Relaxed structures from a DFT study of W on Mo's site at the stacking fault on (110) in MoSi2 (I4/mmm)

They can include metastable forms and reference structures, such as a clean host or a free molecule. Learned potentials proposed many of the starting structures, and made any amorphous part.

A guest at one site (Mo43Si88W), relaxed in r2SCAN:
132
Lattice="9.035 0 0 4.4965 7.8366 0 -2.2587 0 24.8242" pbc="T T T"
Si 1.114 0.645 1.174
Si 5.632 0.645 1.174
Mo 3.383 1.959 1.176
Mo 7.9 1.959 1.176
Si 5.651 3.273 1.174
Si 10.169 3.273 1.174
Si 3.363 4.564 1.174
Si 7.88 4.564 1.174
Mo 5.631 5.877 1.176
Mo 10.149 5.877 1.176
Si 7.9 7.191 1.174
Si 12.417 7.191 1.174
Mo 0 0 3.44
Mo 4.517 0 3.44
Si 2.269 1.314 3.437
Si 6.787 1.314 3.438
Si 4.497 2.604 3.438
Si 9.014 2.604 3.438
Mo 2.249 3.918 3.441
Mo 6.766 3.918 3.44
Si 4.518 5.232 3.438
Si 9.035 5.232 3.438
Si 6.745 6.522 3.438
Si 11.262 6.522 3.438
Si 1.112 0.643 5.699
Si 5.63 0.643 5.701
Mo 3.383 1.959 5.707
Mo 7.9 1.959 5.706
Si 5.654 3.274 5.699
Si 10.171 3.274 5.701
Si 3.36 4.562 5.701
Si 7.878 4.562 5.701
Mo 5.631 5.877 5.707
Mo 10.149 5.877 5.706
Si 7.902 7.192 5.701
Si 12.419 7.192 5.701
Mo 4.518 0 7.974
Si 2.27 1.31 7.961
Si 6.79 1.311 7.963
Si 4.497 2.607 7.961
Si 9.012 2.607 7.963
Mo 2.248 3.917 7.974
Mo 6.767 3.919 7.974
Si 4.519 5.23 7.964
Si 9.038 5.229 7.964
Si 6.744 6.524 7.964
Si 11.26 6.524 7.964
Mo 4.496 7.835 7.974
Si 1.142 0.647 10.214
Si 5.663 0.647 10.216
W 3.383 1.959 10.216
Mo 7.901 1.959 10.217
Si 1.103 3.271 10.216
Si 5.624 3.271 10.213
Si 3.392 4.567 10.218
Si 7.91 4.565 10.216
Mo 5.632 5.877 10.217
Mo 10.149 5.877 10.217
Si 3.353 7.189 10.215
Si 7.871 7.187 10.218
Si 3.405 0.643 12.435
Si 7.919 0.649 12.433
Mo 1.123 1.96 12.431
Mo 5.641 1.958 12.431
Si 3.36 3.276 12.434
Si 7.881 3.27 12.433
Si 5.651 4.566 12.432
Si 10.167 4.567 12.433
Mo 3.372 5.879 12.431
Mo 7.889 5.876 12.431
Si 5.61 7.19 12.432
Si 10.13 7.188 12.433
Mo 2.259 0.001 14.672
Mo 6.776 0.001 14.673
Si 0.012 1.312 14.683
Si 4.53 1.312 14.683
Si 2.235 2.607 14.683
Si 6.753 2.607 14.683
Mo 4.507 3.919 14.672
Mo 9.024 3.919 14.673
Si 2.26 5.231 14.683
Si 6.778 5.23 14.683
Si 4.484 6.526 14.684
Si 9.001 6.525 14.683
Si -1.147 0.645 16.946
Si 3.371 0.644 16.946
Mo 1.124 1.959 16.941
Mo 5.641 1.96 16.941
Si 3.395 3.275 16.946
Si 7.912 3.275 16.946
Si 1.101 4.563 16.946
Si 5.619 4.563 16.946
Mo 3.372 5.878 16.941
Mo 7.89 5.878 16.941
Si 5.643 7.193 16.946
Si 10.16 7.193 16.946
Mo 2.259 0 19.207
Mo 6.776 0 19.207
Si 0.01 1.314 19.209
Si 4.528 1.314 19.209
Si 2.237 2.604 19.209
Si 6.755 2.604 19.209
Mo 4.507 3.919 19.207
Mo 9.024 3.919 19.207
Si 2.259 5.233 19.209
Si 6.776 5.233 19.209
Si 4.486 6.523 19.209
Si 9.003 6.523 19.209
Si -1.144 0.646 21.472
Si 3.373 0.646 21.472
Mo 1.124 1.959 21.472
Mo 5.642 1.959 21.472
Si 3.392 3.273 21.472
Si 7.91 3.273 21.472
Si 1.104 4.564 21.472
Si 5.621 4.564 21.472
Mo 3.372 5.878 21.472
Mo 7.89 5.878 21.472
Si 5.641 7.191 21.472
Si 10.158 7.191 21.472
Mo 2.259 0 23.736
Mo 6.776 0 23.736
Si 0.01 1.314 23.736
Si 4.527 1.314 23.736
Si 2.238 2.605 23.735
Si 6.756 2.605 23.735
Mo 4.507 3.918 23.736
Mo 9.024 3.918 23.736
Si 2.258 5.232 23.736
Si 6.776 5.232 23.736
Si 4.487 6.523 23.735
Si 9.004 6.523 23.735

A guest at one site (Mo43Si88W), relaxed in r2SCAN:
132
Lattice="9.035 0 0 4.4965 7.8366 0 -2.2587 0 24.8242" pbc="T T T"
Si 1.115 0.645 1.174
Si 5.632 0.645 1.175
Mo 3.383 1.959 1.175
Mo 7.901 1.959 1.176
Si 5.651 3.273 1.174
Si 10.169 3.273 1.175
Si 3.363 4.563 1.175
Si 7.88 4.563 1.174
Mo 5.631 5.878 1.176
Mo 10.149 5.877 1.175
Si 7.9 7.191 1.175
Si 12.417 7.191 1.174
Mo 0 0 3.441
Mo 4.518 0 3.441
Si 2.27 1.314 3.437
Si 6.787 1.314 3.438
Si 4.497 2.604 3.438
Si 9.014 2.604 3.438
Mo 2.248 3.918 3.441
Mo 6.766 3.918 3.44
Si 4.518 5.232 3.438
Si 9.035 5.232 3.438
Si 6.745 6.522 3.438
Si 11.262 6.522 3.437
Si 1.113 0.644 5.699
Si 5.629 0.644 5.701
Mo 3.383 1.959 5.707
Mo 7.9 1.96 5.706
Si 5.654 3.274 5.7
Si 10.171 3.275 5.701
Si 3.361 4.561 5.701
Si 7.878 4.562 5.7
Mo 5.632 5.876 5.706
Mo 10.149 5.877 5.707
Si 7.903 7.191 5.701
Si 12.419 7.192 5.699
W 0 -0.001 7.975
Mo 4.518 -0.001 7.976
Si 2.272 1.312 7.965
Si 6.786 1.313 7.965
Si 4.495 2.606 7.965
Si 9.012 2.609 7.965
Mo 2.248 3.918 7.976
Mo 6.766 3.918 7.976
Si 4.52 5.227 7.965
Si 9.037 5.23 7.965
Si 6.746 6.523 7.966
Si 11.26 6.524 7.965
Si 1.149 0.647 10.218
Si 5.661 0.648 10.217
Mo 3.384 1.959 10.218
Mo 7.9 1.96 10.218
Si 1.104 3.272 10.216
Si 5.622 3.27 10.217
Si 3.393 4.564 10.216
Si 7.91 4.565 10.218
Mo 5.632 5.876 10.218
Mo 10.149 5.877 10.218
Si 3.348 7.189 10.217
Si 7.871 7.188 10.216
Si 3.403 0.648 12.433
Si 7.92 0.648 12.432
Mo 1.123 1.959 12.43
Mo 5.641 1.959 12.431
Si 3.363 3.271 12.432
Si 7.88 3.271 12.432
Si 5.651 4.566 12.432
Si 10.168 4.566 12.432
Mo 3.372 5.878 12.43
Mo 7.889 5.878 12.431
Si 5.611 7.189 12.432
Si 10.128 7.189 12.432
Mo 2.258 0.001 14.672
Mo 6.776 0.001 14.672
Si 0.012 1.312 14.683
Si 4.53 1.312 14.683
Si 2.236 2.607 14.683
Si 6.753 2.607 14.683
Mo 4.507 3.919 14.672
Mo 9.024 3.919 14.672
Si 2.26 5.231 14.683
Si 6.778 5.231 14.683
Si 4.484 6.526 14.683
Si 9.001 6.526 14.683
Si -1.147 0.645 16.946
Si 3.37 0.645 16.946
Mo 1.124 1.96 16.94
Mo 5.641 1.96 16.94
Si 3.395 3.275 16.946
Si 7.912 3.275 16.946
Si 1.101 4.563 16.946
Si 5.619 4.563 16.946
Mo 3.372 5.878 16.94
Mo 7.89 5.878 16.94
Si 5.643 7.193 16.946
Si 10.16 7.193 16.946
Mo 2.259 0 19.206
Mo 6.776 0 19.206
Si 0.01 1.315 19.209
Si 4.528 1.315 19.209
Si 2.237 2.605 19.209
Si 6.755 2.605 19.209
Mo 4.507 3.919 19.206
Mo 9.024 3.919 19.206
Si 2.259 5.233 19.209
Si 6.776 5.233 19.209
Si 4.486 6.523 19.209
Si 9.003 6.523 19.209
Si -1.144 0.646 21.472
Si 3.373 0.646 21.472
Mo 1.124 1.959 21.471
Mo 5.641 1.959 21.471
Si 3.392 3.273 21.472
Si 7.91 3.273 21.472
Si 1.104 4.564 21.472
Si 5.621 4.564 21.472
Mo 3.372 5.878 21.471
Mo 7.89 5.878 21.471
Si 5.641 7.191 21.472
Si 10.158 7.191 21.472
Mo 2.259 0 23.736
Mo 6.776 0 23.736
Si 0.01 1.314 23.736
Si 4.527 1.314 23.735
Si 2.238 2.605 23.735
Si 6.756 2.604 23.735
Mo 4.507 3.918 23.736
Mo 9.024 3.918 23.736
Si 2.258 5.232 23.735
Si 6.776 5.232 23.735
Si 4.487 6.523 23.735
Si 9.004 6.523 23.735

A guest at one site (Mo43Si88W), relaxed in r2SCAN:
132
Lattice="9.035 0 0 4.4965 7.8366 0 -2.2587 0 24.8242" pbc="T T T"
Si 1.114 0.645 1.173
Si 5.632 0.645 1.174
Mo 3.383 1.959 1.176
Mo 7.901 1.959 1.176
Si 5.652 3.273 1.173
Si 10.169 3.273 1.174
Si 3.363 4.564 1.174
Si 7.88 4.564 1.175
Mo 5.631 5.877 1.176
Mo 10.149 5.877 1.175
Si 7.9 7.19 1.174
Si 12.417 7.191 1.175
Mo 0 0 3.44
Si 2.269 1.313 3.435
Si 6.788 1.313 3.438
Si 4.497 2.604 3.436
Si 9.014 2.604 3.438
Mo 2.248 3.919 3.44
Mo 6.766 3.918 3.44
Si 4.517 5.233 3.438
Si 9.035 5.232 3.437
Si 6.745 6.521 3.438
Si 11.262 6.522 3.437
Mo 9.015 7.835 3.44
Si 1.112 0.644 5.701
Si 5.632 0.642 5.702
W 3.383 1.959 5.707
Mo 7.901 1.959 5.707
Si 5.654 3.274 5.701
Si 10.169 3.275 5.702
Si 3.36 4.565 5.702
Si 7.878 4.562 5.702
Mo 5.631 5.877 5.707
Mo 10.149 5.877 5.707
Si 7.902 7.189 5.702
Si 12.42 7.192 5.702
Mo 0 -0.001 7.976
Si 2.27 1.31 7.968
Si 6.79 1.31 7.965
Si 4.496 2.607 7.968
Si 9.012 2.607 7.966
Mo 2.248 3.919 7.977
Mo 6.766 3.918 7.976
Si 4.519 5.23 7.965
Si 9.037 5.229 7.966
Si 6.743 6.524 7.966
Si 11.261 6.524 7.966
Mo 9.015 7.835 7.977
Si 1.144 0.647 10.218
Si 5.662 0.647 10.216
Mo 3.383 1.959 10.216
Mo 7.901 1.959 10.218
Si 1.104 3.271 10.216
Si 5.622 3.271 10.217
Si 3.393 4.566 10.216
Si 7.91 4.565 10.216
Mo 5.632 5.877 10.218
Mo 10.149 5.877 10.218
Si 3.353 7.189 10.216
Si 7.87 7.189 10.216
Si 3.403 0.648 12.432
Si 7.92 0.648 12.432
Mo 1.124 1.959 12.43
Mo 5.641 1.959 12.43
Si 3.363 3.271 12.432
Si 7.88 3.271 12.432
Si 5.651 4.566 12.433
Si 10.168 4.566 12.432
Mo 3.372 5.878 12.43
Mo 7.889 5.878 12.43
Si 5.611 7.189 12.432
Si 10.128 7.19 12.432
Mo 2.259 0.001 14.671
Mo 6.776 0.001 14.671
Si 0.012 1.312 14.682
Si 4.53 1.312 14.682
Si 2.235 2.607 14.682
Si 6.753 2.607 14.682
Mo 4.507 3.919 14.671
Mo 9.024 3.919 14.671
Si 2.26 5.23 14.682
Si 6.778 5.231 14.682
Si 4.484 6.526 14.683
Si 9.001 6.526 14.682
Si -1.147 0.645 16.945
Si 3.371 0.645 16.945
Mo 1.124 1.96 16.94
Mo 5.641 1.96 16.94
Si 3.395 3.275 16.946
Si 7.912 3.275 16.945
Si 1.101 4.563 16.945
Si 5.619 4.563 16.945
Mo 3.372 5.878 16.94
Mo 7.89 5.878 16.94
Si 5.643 7.193 16.946
Si 10.16 7.193 16.945
Mo 2.259 0 19.206
Mo 6.776 0 19.206
Si 0.01 1.315 19.208
Si 4.528 1.315 19.208
Si 2.237 2.605 19.209
Si 6.755 2.605 19.209
Mo 4.507 3.919 19.206
Mo 9.024 3.919 19.206
Si 2.259 5.233 19.208
Si 6.776 5.233 19.208
Si 4.486 6.523 19.209
Si 9.003 6.523 19.209
Si -1.144 0.646 21.472
Si 3.373 0.646 21.472
Mo 1.124 1.959 21.471
Mo 5.641 1.959 21.471
Si 3.392 3.273 21.472
Si 7.91 3.273 21.472
Si 1.104 4.564 21.472
Si 5.621 4.564 21.472
Mo 3.372 5.878 21.471
Mo 7.89 5.878 21.471
Si 5.641 7.191 21.472
Si 10.158 7.191 21.472
Mo 2.259 0 23.736
Mo 6.776 0 23.735
Si 0.01 1.314 23.735
Si 4.527 1.314 23.735
Si 2.239 2.605 23.735
Si 6.756 2.604 23.735
Mo 4.507 3.918 23.735
Mo 9.025 3.918 23.736
Si 2.258 5.232 23.735
Si 6.776 5.232 23.735
Si 4.487 6.523 23.735
Si 9.004 6.523 23.735

A guest at one site (Mo43Si88W), relaxed in r2SCAN:
132
Lattice="9.035 0 0 4.4965 7.8366 0 -2.2587 0 24.8242" pbc="T T T"
Si 1.115 0.645 1.175
Si 5.634 0.644 1.175
W 3.383 1.959 1.176
Mo 7.901 1.959 1.176
Si 5.651 3.273 1.175
Si 10.167 3.274 1.175
Si 3.363 4.566 1.175
Si 7.88 4.563 1.175
Mo 5.631 5.877 1.176
Mo 10.149 5.877 1.176
Si 7.9 7.188 1.175
Si 12.417 7.191 1.175
Mo 0 0 3.442
Si 2.269 1.313 3.442
Si 6.788 1.313 3.439
Si 4.497 2.604 3.442
Si 9.013 2.604 3.439
Mo 2.248 3.919 3.442
Mo 6.766 3.918 3.442
Si 4.517 5.233 3.439
Si 9.035 5.232 3.44
Si 6.745 6.521 3.439
Si 11.262 6.522 3.44
Mo 9.015 7.835 3.442
Si 1.112 0.643 5.704
Si 5.63 0.643 5.702
Mo 3.383 1.959 5.707
Mo 7.901 1.959 5.707
Si 5.654 3.274 5.704
Si 10.171 3.274 5.702
Si 3.36 4.562 5.702
Si 7.878 4.562 5.702
Mo 5.631 5.877 5.707
Mo 10.149 5.877 5.708
Si 7.902 7.192 5.702
Si 12.42 7.192 5.702
Mo 0 -0.001 7.976
Mo 4.517 0 7.976
Si 2.271 1.311 7.966
Si 6.789 1.311 7.965
Si 4.495 2.606 7.966
Si 9.012 2.606 7.965
Mo 2.249 3.917 7.976
Mo 6.766 3.918 7.976
Si 4.52 5.229 7.965
Si 9.037 5.229 7.965
Si 6.743 6.524 7.965
Si 11.261 6.524 7.966
Si 1.144 0.647 10.216
Si 5.662 0.647 10.216
Mo 3.383 1.959 10.218
Mo 7.901 1.959 10.218
Si 1.104 3.27 10.216
Si 5.622 3.271 10.216
Si 3.393 4.565 10.216
Si 7.91 4.565 10.216
Mo 5.632 5.877 10.218
Mo 10.149 5.877 10.217
Si 3.353 7.189 10.216
Si 7.87 7.189 10.216
Si 3.403 0.648 12.432
Si 7.92 0.648 12.432
Mo 1.124 1.959 12.43
Mo 5.641 1.959 12.43
Si 3.363 3.271 12.431
Si 7.88 3.271 12.431
Si 5.651 4.566 12.432
Si 10.168 4.566 12.432
Mo 3.372 5.878 12.43
Mo 7.889 5.878 12.43
Si 5.611 7.19 12.431
Si 10.128 7.19 12.431
Mo 2.259 0.001 14.671
Mo 6.776 0.001 14.671
Si 0.012 1.312 14.682
Si 4.53 1.312 14.682
Si 2.235 2.607 14.682
Si 6.753 2.607 14.682
Mo 4.507 3.919 14.671
Mo 9.024 3.919 14.671
Si 2.26 5.23 14.682
Si 6.778 5.23 14.682
Si 4.484 6.526 14.682
Si 9.001 6.526 14.682
Si -1.147 0.645 16.945
Si 3.371 0.645 16.945
Mo 1.124 1.96 16.94
Mo 5.641 1.96 16.94
Si 3.395 3.275 16.945
Si 7.912 3.275 16.945
Si 1.101 4.563 16.945
Si 5.619 4.563 16.945
Mo 3.372 5.878 16.94
Mo 7.89 5.878 16.94
Si 5.643 7.193 16.945
Si 10.16 7.193 16.945
Mo 2.258 0.001 19.206
Mo 6.776 0 19.206
Si 0.01 1.315 19.208
Si 4.528 1.315 19.208
Si 2.238 2.605 19.208
Si 6.755 2.605 19.208
Mo 4.507 3.919 19.206
Mo 9.024 3.918 19.206
Si 2.259 5.233 19.208
Si 6.776 5.233 19.208
Si 4.486 6.523 19.208
Si 9.003 6.523 19.208
Si -1.145 0.646 21.471
Si 3.373 0.645 21.472
Mo 1.124 1.959 21.472
Mo 5.641 1.959 21.471
Si 3.393 3.273 21.471
Si 7.91 3.274 21.472
Si 1.104 4.564 21.472
Si 5.621 4.564 21.472
Mo 3.372 5.878 21.471
Mo 7.89 5.878 21.47
Si 5.641 7.191 21.472
Si 10.158 7.191 21.472
Mo 6.776 0 23.735
Si 0.009 1.313 23.733
Si 4.528 1.313 23.735
Si 2.239 2.605 23.733
Si 6.755 2.605 23.735
Mo 4.507 3.918 23.735
Mo 9.024 3.919 23.735
Si 2.258 5.233 23.735
Si 6.775 5.232 23.734
Si 4.487 6.522 23.735
Si 9.004 6.523 23.734
Mo 6.756 7.835 23.735

A guest at one site (Mo43Si88W), relaxed in r2SCAN:
132
Lattice="9.035 0 0 4.4965 7.8366 0 -2.2587 0 24.8242" pbc="T T T"
Si 1.114 0.646 1.175
Si 5.633 0.646 1.178
Mo 3.382 1.96 1.177
Mo 7.9 1.959 1.177
Si 5.651 3.274 1.175
Si 10.169 3.273 1.176
Si 3.363 4.564 1.176
Si 7.88 4.563 1.175
Mo 5.631 5.877 1.177
Mo 10.149 5.876 1.177
Si 7.899 7.19 1.178
Si 12.418 7.19 1.175
Mo 0 0 3.441
Mo 4.518 0 3.44
Si 2.269 1.314 3.439
Si 6.787 1.314 3.44
Si 4.496 2.604 3.439
Si 9.014 2.604 3.439
Mo 2.248 3.918 3.442
Mo 6.766 3.918 3.441
Si 4.518 5.232 3.439
Si 9.035 5.232 3.439
Si 6.744 6.522 3.44
Si 11.262 6.522 3.439
Si 1.112 0.644 5.702
Si 5.63 0.644 5.703
Mo 3.383 1.959 5.707
Mo 7.9 1.959 5.708
Si 5.654 3.274 5.702
Si 10.171 3.274 5.702
Si 3.36 4.562 5.702
Si 7.878 4.562 5.702
Mo 5.631 5.877 5.708
Mo 10.148 5.877 5.707
Si 7.902 7.192 5.703
Si 12.419 7.192 5.702
Mo 0 -0.001 7.976
Mo 4.518 -0.001 7.976
Si 2.271 1.311 7.965
Si 6.789 1.311 7.965
Si 4.495 2.606 7.965
Si 9.012 2.606 7.965
Mo 2.248 3.918 7.976
Mo 6.766 3.918 7.976
Si 4.52 5.229 7.965
Si 9.037 5.229 7.965
Si 6.743 6.525 7.965
Si 11.26 6.525 7.965
Si 1.144 0.647 10.216
Si 5.662 0.647 10.216
Mo 3.383 1.959 10.217
Mo 7.901 1.959 10.217
Si 1.104 3.271 10.216
Si 5.622 3.271 10.216
Si 3.393 4.565 10.216
Si 7.91 4.565 10.216
Mo 5.632 5.877 10.217
Mo 10.149 5.877 10.217
Si 3.353 7.189 10.215
Si 7.87 7.189 10.216
Si 3.403 0.648 12.432
Si 7.92 0.648 12.432
Mo 1.124 1.959 12.43
Mo 5.641 1.959 12.43
Si 3.363 3.271 12.431
Si 7.88 3.271 12.431
Si 5.651 4.566 12.432
Si 10.168 4.566 12.432
Mo 3.372 5.878 12.43
Mo 7.889 5.877 12.43
Si 5.611 7.19 12.431
Si 10.128 7.19 12.431
Mo 2.259 0.001 14.671
Mo 6.776 0.001 14.671
Si 0.012 1.312 14.682
Si 4.53 1.312 14.682
Si 2.236 2.607 14.682
Si 6.753 2.607 14.682
Mo 4.507 3.919 14.671
Mo 9.024 3.919 14.671
Si 2.261 5.23 14.682
Si 6.778 5.23 14.682
Si 4.484 6.525 14.682
Si 9.001 6.526 14.682
Si -1.147 0.644 16.945
Si 3.371 0.645 16.945
Mo 1.124 1.959 16.94
Mo 5.642 1.959 16.94
Si 3.395 3.275 16.945
Si 7.912 3.275 16.945
Si 1.101 4.563 16.945
Si 5.619 4.563 16.945
Mo 3.372 5.878 16.94
Mo 7.89 5.878 16.94
Si 5.643 7.193 16.945
Si 10.161 7.193 16.945
Mo 2.259 0 19.207
Mo 6.776 0 19.206
Si 0.01 1.315 19.208
Si 4.528 1.315 19.207
Si 2.237 2.605 19.208
Si 6.755 2.604 19.208
Mo 4.507 3.919 19.206
Mo 9.024 3.919 19.205
Si 2.259 5.233 19.208
Si 6.776 5.232 19.208
Si 4.485 6.522 19.207
Si 9.004 6.522 19.208
Si -1.145 0.646 21.472
Si 3.374 0.646 21.469
Mo 1.123 1.96 21.47
Mo 5.642 1.959 21.471
Si 3.392 3.274 21.472
Si 7.91 3.273 21.471
Si 1.104 4.564 21.471
Si 5.622 4.563 21.472
Mo 3.372 5.878 21.471
Mo 7.89 5.876 21.47
Si 5.64 7.191 21.469
Si 10.159 7.191 21.472
W 2.259 0 23.736
Mo 6.776 0 23.736
Si 0.008 1.315 23.736
Si 4.527 1.314 23.736
Si 2.238 2.607 23.736
Si 6.755 2.604 23.736
Mo 4.507 3.918 23.736
Mo 9.024 3.918 23.736
Si 2.258 5.232 23.736
Si 6.776 5.229 23.736
Si 4.487 6.523 23.736
Si 9.006 6.521 23.736
